Relaxed point defects in NaNbBe4O7 (P63mc)

Each is one defect in a periodic cell, named by the atoms that it adds and removes. Nearby atoms may have rearranged, and its site needn't be the most stable one. Unless it was free, the lattice is the bulk crystal's, which may come from another functional.

One Nb vacancy (Be32Na8Nb7O56, net moment 1 μB), relaxed in r2SCAN:
103
Lattice="-5.4433 0 8.8981 -5.4433 0 -8.8981 16.3298 -9.428 0" pbc="T T T"
Be 2.673 -4.719 -8.381
Na 8.334 -7.744 -7.905
O 3.92 -5.567 -7.773
Na -0.013 -3.144 -7.815
O -4.131 -0.677 -7.74
Be 4.037 -5.554 -6.135
Be -4.08 -0.806 -6.099
O 6.755 -7.09 -5.606
O -1.39 -2.404 -5.611
O 2.688 -4.765 -5.537
O -5.456 -0.041 -5.525
Nb 8.079 -7.9 -4.41
Nb -0.013 -3.174 -4.406
Be 2.696 -4.751 -3.869
Be -5.456 -0.072 -3.856
O 6.741 -8.704 -3.286
O 9.56 -8.708 -3.323
O 12.187 -8.708 -3.323
O 2.631 -6.278 -3.322
O 8.229 -6.278 -3.322
O 4.039 -4.025 -3.315
O -1.447 -3.923 -3.254
O 1.421 -3.923 -3.254
O -5.456 -1.589 -3.327
Na -2.758 -1.6 -3.344
O -0.013 -1.549 -3.277
Na 5.43 -6.331 -2.6
Be 9.531 -8.677 -1.687
Be 12.216 -8.677 -1.687
Be 4.029 -3.96 -1.676
Be -5.456 -1.592 -1.705
Be -0.013 -1.594 -1.668
Be 6.803 -8.601 -1.588
Be 2.725 -6.358 -1.62
Be 8.136 -6.358 -1.62
Be -1.378 -3.947 -1.626
Be 1.352 -3.947 -1.626
O 9.54 -7.13 -1.18
O -4.114 -2.382 -1.199
O -8.147 -0.022 -1.174
O -2.766 -0.022 -1.174
O 3.899 -7.17 -1.106
O 6.961 -7.171 -1.106
O -0.013 -4.681 -1.1
O 2.713 -4.735 -1.09
O 5.43 -4.399 -1.06
O -1.317 -2.395 -1.097
O 1.291 -2.395 -1.097
O -5.456 -0.046 -1.101
Nb 10.874 -6.351 0.009
Nb -2.767 -1.583 -0.015
Be -0.013 -0.35 0.449
Be 2.745 -4.719 0.517
Be -5.456 -0.032 0.568
O 5.43 -5.942 0.755
Na 7.971 -7.743 0.993
O 1.498 -5.568 1.125
Na -0.013 -3.285 1.134
O -2.727 -3.222 1.138
O 2.701 -3.222 1.138
O 10.873 -7.947 1.16
O -6.767 -0.815 1.159
O -4.146 -0.815 1.159
O -1.338 -0.677 1.158
O 4.259 -5.269 1.297
O 6.602 -5.27 1.297
Be 10.874 -7.906 2.793
Be 1.38 -5.555 2.763
Be -2.744 -3.194 2.777
Be 2.718 -3.194 2.777
Be -6.809 -0.831 2.8
Be -4.103 -0.831 2.8
Be -1.39 -0.805 2.799
Be 4.109 -5.562 2.916
Be 6.751 -5.561 2.916
Be 5.43 -7.904 3.155
O 4.094 -7.152 3.183
O 6.766 -7.152 3.183
O -0.013 -4.785 3.195
O 9.548 -7.09 3.292
O -4.079 -2.404 3.287
O -1.413 -2.377 3.276
O 1.387 -2.377 3.276
O -8.164 -0.117 3.341
O -2.748 -0.117 3.341
O 2.73 -4.765 3.361
O -5.456 -0.045 3.376
O 5.43 -4.926 3.584
Nb -0.013 -3.235 4.418
Nb 8.225 -7.9 4.487
Be 2.721 -4.751 5.03
Be -5.456 -0.038 5.031
O 9.562 -8.704 5.612
O 1.379 -4.025 5.583
Na -2.712 -1.6 5.553
Na 5.43 -6.276 5.725
Be 1.389 -3.96 7.222
Be 9.5 -8.601 7.31
O 6.763 -7.13 7.718
O -1.355 -2.382 7.699
O 2.704 -4.735 7.809
O -5.456 -0.037 7.826
Nb -2.703 -1.583 8.883
